Relaxed structures from a DFT study of Cl substituting for Si at the Σ5 (310)[001] symmetric tilt grain boundary in fluorite CoSi2

They can include metastable forms and reference structures, such as a clean host or a free molecule. Learned potentials proposed many of the starting structures, and made any amorphous part.

A periodic cell (ClCo58Si115), relaxed in r2SCAN with the first 30 atoms held:
174
Lattice="10.6311 0 0 0 8.4046 0 0 0 24.8159" pbc="T T T"
Co 2.725 0.786 0.029
Si 3.656 7.072 0.006
Co 8.019 0.847 0.064
Si 0.061 6.964 0.959
Si 1.296 2.67 1.147
Si 9.299 2.707 1.142
Si 6.72 2.503 1.173
Si 3.938 2.69 1.153
Co 5.468 6.508 1.215
Co 7.831 4.404 1.833
Si 4.041 0.046 1.969
Si 6.635 0.032 1.978
Si 9.235 0.237 1.963
Si 1.421 0.259 1.953
Co 2.629 4.325 1.968
Co 8.079 4.057 22.852
Si 1.355 8.123 22.975
Si 9.35 8.109 22.986
Si 1.401 2.174 23.518
Si 9.254 2.189 23.509
Co 5.449 6.568 23.541
Si 6.733 2.352 23.583
Si 3.936 2.537 23.591
Co 0.077 6.292 23.7
Co 10.608 3.738 24.37
Si 6.377 4.64 24.621
Co 4.04 4.792 24.641
Si 8.87 5.306 24.746
Si 1.798 5.151 24.792
Si 7.248 7.15 24.793
Co 5.314 1.776 2.718
Co 10.605 1.853 2.801
Si 1.355 5.993 2.814
Si 9.259 5.999 2.775
Si 3.974 5.967 2.87
Si 6.679 6.006 2.999
Si 6.614 3.482 3.649
Si 9.237 3.532 3.61
Co 2.653 7.716 3.628
Si 1.336 3.51 3.657
Si 3.982 3.471 3.663
Co 8.001 7.726 3.665
Co 10.596 5.189 4.439
Si 1.313 0.986 4.486
Si 3.995 0.983 4.485
Si 6.625 0.978 4.497
Si 9.305 1.004 4.502
Co 5.303 5.147 4.552
Co 2.655 2.646 5.333
Co 7.954 2.664 5.312
Si 1.313 6.865 5.313
Si 3.978 6.863 5.328
Si 9.305 6.874 5.338
Si 6.634 6.875 5.357
Si 1.311 4.35 6.14
Co 5.305 0.147 6.184
Co 10.621 0.149 6.165
Si 3.96 4.321 6.193
Si 6.653 4.337 6.203
Si 9.294 4.346 6.156
Si 1.32 1.822 7.015
Si 3.966 1.813 7.042
Si 6.643 1.824 7.044
Si 9.277 1.831 7.027
Co 2.643 6.026 7.003
Co 7.973 6.044 7.009
Co 0.006 3.514 7.845
Si 1.319 7.708 7.816
Si 9.275 7.739 7.839
Co 5.314 3.513 7.88
Si 3.984 7.69 7.851
Si 6.616 7.695 7.877
Si 9.336 5.234 8.646
Co 2.608 0.944 8.735
Si 1.308 5.216 8.666
Si 3.942 5.166 8.677
Si 6.678 5.172 8.67
Co 7.948 0.969 8.762
Si 1.289 2.666 9.544
Si 3.922 2.691 9.46
Si 9.321 2.651 9.51
Co 10.627 6.997 9.531
Si 6.641 2.735 9.617
Co 5.3 6.793 9.6
Si 3.969 0.088 10.328
Co 8.109 4.382 10.324
Si 6.586 0.087 10.363
Co 2.594 4.352 10.405
Si 1.308 0.231 10.508
Si 9.251 0.231 10.512
Co 5.17 1.831 11.134
Si 1.365 6.175 11.095
Si 9.213 6.202 11.094
Si 6.665 5.884 11.169
Si 3.901 6.058 11.16
Co 10.572 2.001 11.332
Co 10.623 4.627 11.995
Si 1.795 3.184 12.248
Co 6.55 3.625 12.224
Si 4.229 3.762 12.198
Si 8.773 3.298 12.266
Si 3.358 1.236 12.383
Si 7 1.335 12.392
Co 7.883 7.601 12.444
Co 2.617 7.527 12.487
Cl 10.577 1.209 13.354
Si 1.315 5.674 13.544
Si 6.681 5.702 13.55
Si 9.323 5.726 13.54
Co 5.174 1.851 13.606
Si 3.912 5.88 13.579
Co 2.759 3.991 14.256
Co 8.014 4.056 14.357
Si 1.506 8.073 14.414
Si 9.098 8.067 14.382
Si 4.026 8.359 14.379
Si 6.56 8.356 14.361
Co 5.317 6.61 15.132
Co 0.01 6.597 15.178
Si 6.613 2.447 15.272
Si 4.011 2.409 15.401
Si 1.512 2.478 15.373
Si 9.151 2.476 15.384
Co 7.975 0.694 16.017
Si 1.377 4.927 16.041
Co 2.643 0.682 16.058
Si 4.011 4.925 16.067
Si 6.654 4.936 16.07
Si 9.29 4.936 16.068
Co 0.029 3.212 16.824
Si 1.324 7.413 16.93
Si 4.016 7.428 16.919
Si 6.628 7.429 16.903
Si 9.313 7.429 16.916
Co 5.332 3.269 16.982
Co 2.677 5.751 17.735
Si 1.337 1.526 17.773
Si 3.999 1.534 17.782
Si 6.653 1.543 17.751
Si 9.303 1.534 17.756
Co 7.97 5.766 17.75
Si 9.308 4.053 18.541
Si 1.339 4.057 18.562
Si 3.985 4.082 18.636
Si 6.661 4.096 18.629
Co 0.006 8.264 18.585
Co 5.328 8.265 18.609
Co 2.658 2.37 19.433
Co 7.981 2.386 19.431
Si 1.351 6.58 19.438
Si 9.304 6.586 19.432
Si 3.991 6.586 19.469
Si 6.662 6.595 19.47
Si 9.301 0.697 20.243
Co 10.619 4.875 20.218
Si 1.359 0.667 20.264
Si 4.012 0.715 20.305
Si 6.644 0.72 20.287
Co 5.314 4.9 20.343
Si 1.279 3.16 21.07
Si 3.927 3.246 21.115
Si 6.694 3.245 21.12
Si 9.333 3.177 21.09
Co 2.677 7.439 21.179
Co 8.026 7.467 21.165
Si 1.32 5.744 21.855
Si 6.74 5.711 21.904
Si 9.334 5.725 21.918
Co 0 1.372 21.964
Co 5.317 1.627 22.038
Si 3.953 5.66 22.065
Co 2.455 4.04 22.781
Si 4.029 8.321 22.789
Si 6.657 8.321 22.756

A periodic cell (ClCo58Si115), relaxed in r2SCAN with the first 30 atoms held:
174
Lattice="10.6311 0 0 0 8.4046 0 0 0 24.8159" pbc="T T T"
Co 2.725 0.786 0.029
Si 3.656 7.072 0.006
Co 8.019 0.847 0.064
Si 0.061 6.964 0.959
Si 1.296 2.67 1.147
Si 9.299 2.707 1.142
Si 6.72 2.503 1.173
Si 3.938 2.69 1.153
Co 5.468 6.508 1.215
Co 7.831 4.404 1.833
Si 4.041 0.046 1.969
Si 6.635 0.032 1.978
Si 9.235 0.237 1.963
Si 1.421 0.259 1.953
Co 2.629 4.325 1.968
Co 8.079 4.057 22.852
Si 1.355 8.123 22.975
Si 9.35 8.109 22.986
Si 1.401 2.174 23.518
Si 9.254 2.189 23.509
Co 5.449 6.568 23.541
Si 6.733 2.352 23.583
Si 3.936 2.537 23.591
Co 0.077 6.292 23.7
Co 10.608 3.738 24.37
Si 6.377 4.64 24.621
Co 4.04 4.792 24.641
Si 8.87 5.306 24.746
Si 1.798 5.151 24.792
Si 7.248 7.15 24.793
Co 5.315 1.776 2.716
Co 10.604 1.854 2.804
Si 1.358 5.997 2.811
Si 9.254 6.004 2.767
Si 3.972 5.971 2.867
Si 6.681 6.011 2.999
Si 6.608 3.487 3.647
Si 9.235 3.535 3.609
Co 2.651 7.721 3.629
Si 1.333 3.514 3.653
Si 3.985 3.478 3.66
Co 8.004 7.729 3.664
Co 10.592 5.202 4.429
Si 1.307 0.987 4.494
Si 3.992 0.988 4.482
Si 6.63 0.985 4.494
Si 9.303 1.009 4.512
Co 5.303 5.155 4.552
Co 2.658 2.654 5.327
Co 7.944 2.676 5.314
Si 1.307 6.874 5.312
Si 3.976 6.869 5.322
Si 9.3 6.879 5.344
Si 6.633 6.884 5.355
Si 1.317 4.367 6.12
Si 9.275 4.367 6.137
Co 10.614 0.144 6.186
Co 5.31 0.16 6.179
Si 3.96 4.337 6.196
Si 6.643 4.349 6.214
Si 1.312 1.833 6.991
Si 3.975 1.841 7.031
Si 9.27 1.837 7.022
Co 2.63 6.037 7.008
Co 7.963 6.061 7.021
Si 6.638 1.843 7.055
Co 10.629 3.534 7.79
Si 3.974 7.686 7.793
Co 5.304 3.543 7.904
Si 1.291 7.713 7.856
Si 6.629 7.722 7.883
Si 9.283 7.744 7.876
Si 9.323 5.224 8.638
Co 2.606 0.968 8.719
Si 1.293 5.223 8.663
Si 3.934 5.201 8.694
Si 6.678 5.194 8.693
Co 7.96 0.996 8.773
Si 1.311 2.718 9.476
Si 3.902 2.748 9.48
Si 9.315 2.703 9.48
Si 6.655 2.765 9.634
Co 5.296 6.834 9.629
Co 10.598 6.929 9.609
Si 4.109 0.216 10.073
Si 6.637 0.119 10.397
Si 1.209 0.308 10.418
Co 2.553 4.378 10.425
Co 8.127 4.409 10.357
Si 9.273 0.322 10.554
Co 5.205 1.877 11.137
Si 1.482 6.323 11.13
Si 9.072 6.327 11.118
Si 6.641 5.895 11.201
Si 3.902 6.091 11.193
Co 0.006 2.121 11.286
Co 10.587 4.834 11.751
Si 4.208 3.858 12.211
Cl 3.472 1.049 12.336
Si 8.883 3.308 12.336
Co 6.575 3.649 12.251
Si 7.012 1.389 12.439
Si 1.607 3.403 12.379
Co 7.861 7.679 12.454
Co 2.649 7.453 12.685
Si 0.029 1.427 13.353
Si 1.295 5.704 13.54
Si 9.336 5.74 13.528
Si 6.7 5.714 13.584
Si 3.936 5.858 13.644
Co 5.155 1.741 13.655
Co 2.765 3.985 14.237
Si 9.214 8.177 14.35
Co 8.023 4.057 14.353
Si 1.389 8.165 14.448
Si 6.582 8.331 14.388
Si 4.021 8.26 14.585
Si 1.376 2.389 15.204
Si 6.628 2.425 15.25
Si 9.29 2.399 15.214
Co 0 6.546 15.206
Co 5.356 6.567 15.195
Si 3.959 2.403 15.415
Co 7.972 0.693 16.035
Si 1.382 4.871 16.026
Co 2.639 0.683 16.122
Si 4.004 4.894 16.079
Si 6.676 4.887 16.09
Si 9.291 4.881 16.065
Co 0.03 3.201 16.857
Si 1.317 7.382 16.921
Si 6.652 7.417 16.928
Si 9.309 7.414 16.9
Co 5.328 3.241 16.972
Si 4.017 7.398 16.966
Si 9.305 1.534 17.731
Co 2.674 5.724 17.741
Si 1.325 1.532 17.776
Si 4.005 1.531 17.8
Si 6.655 1.533 17.75
Co 7.979 5.744 17.758
Si 9.307 4.031 18.543
Si 1.342 4.039 18.564
Si 3.99 4.061 18.636
Si 6.657 4.077 18.625
Co 0.004 8.254 18.579
Co 5.335 8.252 18.626
Co 2.66 2.361 19.446
Co 7.98 2.374 19.434
Si 1.346 6.569 19.434
Si 9.309 6.578 19.431
Si 3.99 6.569 19.478
Si 6.67 6.58 19.475
Si 9.307 0.692 20.23
Co 10.618 4.866 20.223
Si 1.353 0.66 20.256
Si 4.014 0.709 20.312
Si 6.646 0.713 20.294
Co 5.317 4.888 20.337
Si 1.28 3.156 21.074
Si 3.927 3.242 21.119
Si 6.699 3.239 21.12
Si 9.331 3.168 21.09
Co 2.673 7.435 21.176
Co 8.031 7.463 21.166
Si 1.321 5.74 21.853
Si 6.734 5.707 21.903
Si 9.334 5.724 21.918
Co -0.001 1.365 21.964
Co 5.317 1.625 22.04
Si 3.961 5.658 22.06
Co 2.456 4.04 22.782
Si 4.029 8.316 22.786
Si 6.659 8.318 22.755

A periodic cell (ClCo58Si115), relaxed in r2SCAN with the first 30 atoms held:
174
Lattice="10.6311 0 0 0 8.4046 0 0 0 24.8159" pbc="T T T"
Co 2.725 0.786 0.029
Si 3.656 7.072 0.006
Co 8.019 0.847 0.064
Si 0.061 6.964 0.959
Si 1.296 2.67 1.147
Si 9.299 2.707 1.142
Si 6.72 2.503 1.173
Si 3.938 2.69 1.153
Co 5.468 6.508 1.215
Co 7.831 4.404 1.833
Si 4.041 0.046 1.969
Si 6.635 0.032 1.978
Si 9.235 0.237 1.963
Si 1.421 0.259 1.953
Co 2.629 4.325 1.968
Co 8.079 4.057 22.852
Si 1.355 8.123 22.975
Si 9.35 8.109 22.986
Si 1.401 2.174 23.518
Si 9.254 2.189 23.509
Co 5.449 6.568 23.541
Si 6.733 2.352 23.583
Si 3.936 2.537 23.591
Co 0.077 6.292 23.7
Co 10.608 3.738 24.37
Si 6.377 4.64 24.621
Co 4.04 4.792 24.641
Si 8.87 5.306 24.746
Si 1.798 5.151 24.792
Si 7.248 7.15 24.793
Co 5.317 1.773 2.716
Co 10.61 1.851 2.803
Si 1.367 5.999 2.807
Si 9.261 6 2.765
Si 3.979 5.968 2.871
Si 6.685 6.01 2.997
Si 6.618 3.481 3.646
Si 9.243 3.533 3.604
Co 2.662 7.717 3.631
Si 1.344 3.507 3.653
Si 3.995 3.474 3.656
Co 8.011 7.724 3.666
Co 10.607 5.198 4.42
Si 1.321 0.982 4.488
Si 4.009 0.977 4.489
Si 6.636 0.976 4.493
Si 9.322 0.995 4.51
Co 5.312 5.149 4.55
Co 2.676 2.65 5.328
Co 7.96 2.663 5.303
Si 1.332 6.859 5.321
Si 3.988 6.863 5.336
Si 9.318 6.871 5.339
Si 6.651 6.871 5.361
Si 1.342 4.367 6.105
Si 9.292 4.359 6.123
Co 0.007 0.127 6.185
Co 5.331 0.143 6.189
Si 3.983 4.322 6.199
Si 6.673 4.345 6.199
Si 1.336 1.808 6.985
Si 4 1.816 7.029
Si 9.295 1.822 7.002
Co 2.657 6.021 7.028
Co 7.995 6.051 7.018
Si 6.676 1.817 7.051
Co 0.015 3.524 7.753
Si 4.012 7.679 7.844
Co 5.356 3.519 7.877
Si 1.316 7.69 7.866
Si 6.658 7.706 7.89
Si 9.322 7.721 7.886
Si 9.357 5.212 8.643
Co 2.632 0.934 8.707
Si 1.333 5.179 8.678
Si 3.976 5.164 8.689
Si 6.719 5.171 8.691
Co 8.01 0.978 8.773
Si 1.308 2.673 9.388
Si 3.966 2.673 9.427
Si 9.36 2.689 9.462
Si 6.719 2.748 9.604
Co 5.337 6.806 9.616
Co 0.021 6.896 9.614
Si 4.028 0.136 10.274
Si 6.633 0.127 10.38
Co 2.656 4.304 10.398
Co 8.178 4.377 10.369
Si 1.322 0.224 10.507
Si 9.34 0.302 10.534
Co 5.222 1.911 11.117
Si 1.505 6.193 11.117
Si 9.094 6.329 11.119
Si 6.67 5.863 11.193
Si 3.945 6.07 11.173
Co 0.023 2.08 11.264
Co 10.514 4.878 11.835
Cl 1.975 2.924 12.206
Co 6.709 3.619 12.277
Si 4.542 3.907 12.285
Si 3.577 1.172 12.373
Si 6.98 1.365 12.429
Si 8.957 3.318 12.413
Co 2.661 7.612 12.47
Co 7.846 7.666 12.462
Si 10.476 1.435 13.395
Si 1.274 5.767 13.53
Co 5.169 1.966 13.632
Si 6.694 5.73 13.582
Si 9.31 5.787 13.558
Si 3.863 5.927 13.593
Co 2.74 4.024 14.241
Co 8.022 4.106 14.407
Si 1.388 8.207 14.351
Si 9.153 8.179 14.399
Si 3.995 8.384 14.433
Si 6.563 8.379 14.398
Co 5.29 6.624 15.136
Co 10.628 6.603 15.213
Si 1.317 2.396 15.257
Si 9.227 2.417 15.285
Si 6.651 2.462 15.299
Si 3.9 2.407 15.397
Si 1.337 4.887 16.013
Si 3.966 4.926 16.045
Co 2.614 0.675 16.085
Co 7.921 0.698 16.081
Si 6.627 4.943 16.087
Si 9.286 4.926 16.09
Co 10.623 3.221 16.89
Co 5.28 3.271 16.95
Si 1.303 7.41 16.924
Si 3.981 7.422 16.929
Si 6.597 7.423 16.917
Si 9.288 7.435 16.917
Co 2.65 5.731 17.719
Si 1.308 1.533 17.762
Si 3.974 1.537 17.779
Si 9.278 1.543 17.756
Si 6.607 1.562 17.769
Co 7.944 5.77 17.76
Si 1.325 4.054 18.569
Si 3.965 4.077 18.633
Si 6.628 4.09 18.614
Si 9.273 4.057 18.56
Co 5.297 8.261 18.617
Co 10.619 8.266 18.593
Co 2.645 2.37 19.435
Co 7.95 2.39 19.442
Si 1.333 6.579 19.43
Si 9.291 6.585 19.431
Si 3.966 6.576 19.461
Si 6.642 6.598 19.478
Si 9.284 0.707 20.238
Co 10.606 4.878 20.229
Si 1.347 0.668 20.256
Si 3.995 0.719 20.311
Si 6.624 0.716 20.29
Co 5.299 4.897 20.332
Si 1.269 3.161 21.072
Si 3.916 3.245 21.114
Si 9.32 3.174 21.089
Si 6.679 3.251 21.125
Co 2.665 7.438 21.175
Co 8.017 7.469 21.166
Si 1.316 5.745 21.853
Si 6.725 5.707 21.901
Si 9.323 5.731 21.922
Co 10.626 1.367 21.963
Co 5.309 1.627 22.041
Si 3.954 5.662 22.061
Co 2.452 4.04 22.78
Si 4.025 8.314 22.784
Si 6.652 8.323 22.759

A periodic cell (ClCo58Si115), relaxed in r2SCAN with the first 30 atoms held:
174
Lattice="10.6311 0 0 0 8.4046 0 0 0 24.8159" pbc="T T T"
Co 2.725 0.786 0.029
Si 3.656 7.072 0.006
Co 8.019 0.847 0.064
Si 0.061 6.964 0.959
Si 1.296 2.67 1.147
Si 9.299 2.707 1.142
Si 6.72 2.503 1.173
Si 3.938 2.69 1.153
Co 5.468 6.508 1.215
Co 7.831 4.404 1.833
Si 4.041 0.046 1.969
Si 6.635 0.032 1.978
Si 9.235 0.237 1.963
Si 1.421 0.259 1.953
Co 2.629 4.325 1.968
Co 8.079 4.057 22.852
Si 1.355 8.123 22.975
Si 9.35 8.109 22.986
Si 1.401 2.174 23.518
Si 9.254 2.189 23.509
Co 5.449 6.568 23.541
Si 6.733 2.352 23.583
Si 3.936 2.537 23.591
Co 0.077 6.292 23.7
Co 10.608 3.738 24.37
Si 6.377 4.64 24.621
Co 4.04 4.792 24.641
Si 8.87 5.306 24.746
Si 1.798 5.151 24.792
Si 7.248 7.15 24.793
Co 5.315 1.779 2.716
Co 10.606 1.857 2.802
Si 1.361 6.001 2.809
Si 9.256 6.007 2.773
Si 3.972 5.975 2.868
Si 6.682 6.012 2.998
Si 6.61 3.493 3.645
Si 9.239 3.541 3.609
Co 2.655 7.724 3.628
Si 1.334 3.519 3.656
Si 3.989 3.481 3.661
Co 8.001 7.733 3.669
Co 10.601 5.207 4.433
Si 1.32 1 4.487
Si 3.992 0.996 4.484
Si 6.624 0.99 4.496
Si 9.302 1.015 4.502
Co 5.301 5.162 4.551
Co 2.665 2.665 5.333
Co 7.944 2.684 5.31
Si 1.32 6.88 5.317
Si 3.979 6.879 5.333
Si 9.308 6.889 5.34
Si 6.633 6.887 5.354
Si 1.333 4.382 6.128
Si 9.287 4.372 6.137
Co 5.3 0.167 6.187
Co 10.626 0.165 6.165
Si 3.966 4.345 6.204
Si 6.645 4.362 6.211
Si 1.328 1.842 7.008
Si 6.627 1.867 7.036
Si 9.284 1.854 6.997
Co 2.654 6.053 7.022
Co 7.976 6.058 7.019
Si 3.974 1.847 7.057
Co 0.013 3.547 7.794
Si 1.328 7.737 7.818
Si 6.628 7.704 7.834
Si 9.284 7.763 7.839
Co 5.308 3.564 7.91
Si 3.983 7.721 7.872
Co 2.606 0.977 8.747
Co 7.948 1.011 8.748
Si 1.311 5.229 8.673
Si 3.939 5.212 8.719
Si 6.698 5.214 8.708
Si 9.348 5.256 8.657
Si 9.316 2.703 9.427
Si 1.282 2.712 9.519
Si 3.889 2.747 9.488
Co 0.018 7.008 9.529
Si 6.639 2.818 9.638
Co 5.329 6.86 9.659
Si 6.417 0.313 10.112
Si 3.907 0.122 10.383
Si 9.372 0.281 10.396
Co 8.159 4.369 10.368
Si 1.284 0.296 10.54
Co 2.552 4.369 10.457
Co 5.113 1.947 11.134
Si 1.392 6.239 11.099
Si 9.219 6.245 11.134
Si 6.688 5.881 11.211
Si 3.909 6.066 11.186
Co 10.527 2.086 11.29
Co 0.066 4.669 11.925
Co 6.518 3.74 12.214
Cl 7 0.903 12.292
Si 1.755 3.074 12.348
Si 4.192 3.813 12.28
Si 3.393 1.263 12.44
Si 8.86 3.358 12.379
Co 2.627 7.56 12.47
Co 7.933 7.306 12.718
Si 10.507 1.382 13.357
Co 5.339 1.627 13.613
Si 6.632 5.63 13.627
Si 1.296 5.723 13.55
Si 9.345 5.659 13.586
Si 3.873 5.882 13.619
Co 2.695 4.037 14.27
Co 7.974 3.981 14.366
Si 9.212 8.094 14.45
Si 1.376 8.16 14.37
Si 4.004 8.3 14.403
Si 6.61 8.203 14.569
Si 1.364 2.388 15.183
Si 9.273 2.352 15.244
Co 0.02 6.526 15.247
Co 5.267 6.545 15.205
Si 4.007 2.384 15.27
Si 6.65 2.375 15.309
Co 2.641 0.676 16.047
Co 7.979 0.653 16.116
Si 1.373 4.851 16.051
Si 3.97 4.854 16.08
Si 6.65 4.872 16.091
Si 9.275 4.851 16.064
Co 0.024 3.177 16.862
Si 1.34 7.39 16.919
Si 3.983 7.408 16.946
Si 9.321 7.37 16.937
Co 5.312 3.214 16.953
Si 6.617 7.373 16.956
Si 1.341 1.508 17.748
Si 3.983 1.512 17.748
Si 6.637 1.521 17.779
Si 9.317 1.518 17.763
Co 2.672 5.715 17.755
Co 7.965 5.716 17.766
Si 1.34 4.021 18.561
Si 3.988 4.044 18.625
Si 6.639 4.05 18.621
Si 9.304 4.018 18.551
Co 0.018 8.24 18.588
Co 5.311 8.241 18.627
Co 2.66 2.343 19.433
Co 7.976 2.363 19.444
Si 1.348 6.559 19.442
Si 9.305 6.565 19.434
Si 3.983 6.558 19.48
Si 6.659 6.568 19.479
Si 9.31 0.679 20.236
Co 10.62 4.856 20.222
Si 1.356 0.652 20.262
Si 4.007 0.702 20.31
Si 6.635 0.703 20.294
Co 5.312 4.875 20.334
Si 1.283 3.145 21.066
Si 3.922 3.231 21.111
Si 6.696 3.233 21.123
Si 9.33 3.164 21.094
Co 2.673 7.427 21.184
Co 8.024 7.456 21.162
Si 1.318 5.737 21.857
Si 6.728 5.7 21.902
Si 9.334 5.718 21.916
Co 0 1.364 21.965
Co 5.315 1.621 22.042
Si 3.963 5.651 22.06
Co 2.458 4.035 22.776
Si 4.029 8.313 22.786
Si 6.659 8.316 22.756

A periodic cell (ClCo58Si115), relaxed in r2SCAN with the first 30 atoms held:
174
Lattice="10.6311 0 0 0 8.4046 0 0 0 24.8159" pbc="T T T"
Co 2.725 0.786 0.029
Si 3.656 7.072 0.006
Co 8.019 0.847 0.064
Si 0.061 6.964 0.959
Si 1.296 2.67 1.147
Si 9.299 2.707 1.142
Si 6.72 2.503 1.173
Si 3.938 2.69 1.153
Co 5.468 6.508 1.215
Co 7.831 4.404 1.833
Si 4.041 0.046 1.969
Si 6.635 0.032 1.978
Si 9.235 0.237 1.963
Si 1.421 0.259 1.953
Co 2.629 4.325 1.968
Co 8.079 4.057 22.852
Si 1.355 8.123 22.975
Si 9.35 8.109 22.986
Si 1.401 2.174 23.518
Si 9.254 2.189 23.509
Co 5.449 6.568 23.541
Si 6.733 2.352 23.583
Si 3.936 2.537 23.591
Co 0.077 6.292 23.7
Co 10.608 3.738 24.37
Si 6.377 4.64 24.621
Co 4.04 4.792 24.641
Si 8.87 5.306 24.746
Si 1.798 5.151 24.792
Si 7.248 7.15 24.793
Co 5.315 1.776 2.723
Co 10.605 1.851 2.805
Si 1.353 5.99 2.823
Si 9.262 5.997 2.783
Si 3.97 5.972 2.869
Si 6.682 6.008 2.997
Si 9.239 3.53 3.615
Co 2.646 7.718 3.631
Si 1.333 3.51 3.655
Si 3.977 3.47 3.665
Si 6.62 3.48 3.655
Co 8.006 7.728 3.667
Si 1.303 0.98 4.501
Si 3.984 0.987 4.488
Si 6.632 0.981 4.498
Si 9.319 0.996 4.517
Co 5.301 5.148 4.546
Co 10.598 5.185 4.457
Co 2.637 2.653 5.338
Co 7.969 2.664 5.327
Si 1.312 6.868 5.327
Si 3.971 6.862 5.327
Si 6.633 6.876 5.349
Si 9.312 6.882 5.342
Co 5.303 0.142 6.172
Co 10.625 0.143 6.21
Si 1.303 4.347 6.158
Si 3.954 4.328 6.184
Si 6.653 4.34 6.192
Si 9.301 4.345 6.169
Si 1.31 1.833 7.026
Si 3.967 1.806 7.027
Si 6.641 1.815 7.04
Si 9.287 1.833 7.043
Co 2.638 6.032 7.014
Co 7.975 6.055 6.998
Si 3.987 7.688 7.849
Co 0.006 3.542 7.913
Co 5.306 3.513 7.857
Si 1.288 7.694 7.905
Si 6.613 7.694 7.864
Si 9.307 7.723 7.909
Si 6.654 5.179 8.649
Si 9.279 5.265 8.627
Co 2.624 0.928 8.71
Si 1.378 5.236 8.68
Si 3.95 5.155 8.69
Co 7.944 0.94 8.754
Si 3.938 2.665 9.445
Si 1.353 2.601 9.528
Si 9.236 2.61 9.504
Si 6.644 2.732 9.58
Co 5.298 6.803 9.581
Co -0.001 6.887 9.679
Si 3.972 0.093 10.336
Co 8.072 4.389 10.3
Co 10.627 4.404 10.341
Si 6.587 0.097 10.372
Si 1.305 0.209 10.531
Co 2.621 4.299 10.458
Si 9.26 0.206 10.551
Co 5.218 1.866 11.117
Si 6.665 5.915 11.147
Si 3.931 6.039 11.156
Si 1.436 6.114 11.226
Si 9.193 6.131 11.23
Co 10.562 2.029 11.268
Si 1.851 2.886 12.161
Si 8.889 3.371 12.223
Co 6.585 3.636 12.216
Si 4.261 3.803 12.241
Si 3.473 1.235 12.376
Si 6.999 1.386 12.41
Co 2.74 7.579 12.374
Co 7.799 7.678 12.432
Si 10.6 1.469 13.36
Si 6.548 5.674 13.535
Co 5.201 1.94 13.613
Cl 0.876 5.123 13.599
Si 3.86 5.931 13.601
Si 9.012 5.94 13.589
Co 2.727 3.951 14.202
Co 8.009 4.079 14.305
Si 1.447 8.16 14.302
Si 9.189 8.237 14.358
Si 4.009 8.393 14.377
Si 6.565 8.391 14.391
Co 10.624 6.519 15.139
Co 5.292 6.64 15.142
Si 1.36 2.343 15.208
Si 9.274 2.429 15.215
Si 6.662 2.461 15.279
Si 3.934 2.421 15.38
Si 3.969 4.933 16.032
Co 2.651 0.674 16.073
Co 7.971 0.708 16.051
Si 6.637 4.939 16.056
Si 9.263 4.876 16.057
Si 1.375 4.861 16.161
Si 1.32 7.392 16.849
Co 0.021 3.202 16.859
Co 5.302 3.277 16.938
Si 4.012 7.434 16.932
Si 6.623 7.436 16.901
Si 9.325 7.414 16.857
Si 1.337 1.525 17.747
Si 9.303 1.539 17.734
Si 6.639 1.563 17.745
Co 2.684 5.752 17.748
Co 7.967 5.76 17.724
Si 3.995 1.538 17.768
Si 9.295 4.05 18.542
Co 0.012 8.243 18.536
Si 1.343 4.044 18.58
Si 3.989 4.072 18.631
Si 6.647 4.089 18.604
Co 5.331 8.273 18.616
Co 2.659 2.364 19.433
Co 7.975 2.389 19.427
Si 1.343 6.578 19.429
Si 9.304 6.584 19.409
Si 3.996 6.591 19.471
Si 6.669 6.593 19.459
Si 1.346 0.661 20.233
Si 9.316 0.694 20.205
Co 10.613 4.874 20.22
Si 4.011 0.717 20.306
Si 6.646 0.723 20.286
Co 5.319 4.898 20.328
Si 1.278 3.155 21.072
Si 3.929 3.246 21.109
Si 6.695 3.247 21.117
Si 9.329 3.172 21.088
Co 2.67 7.443 21.175
Co 8.036 7.47 21.155
Si 1.318 5.746 21.85
Si 6.736 5.715 21.897
Si 9.332 5.727 21.914
Co 10.629 1.363 21.954
Co 5.317 1.627 22.038
Si 3.962 5.665 22.054
Co 2.459 4.041 22.775
Si 4.029 8.317 22.784
Si 6.661 8.317 22.751
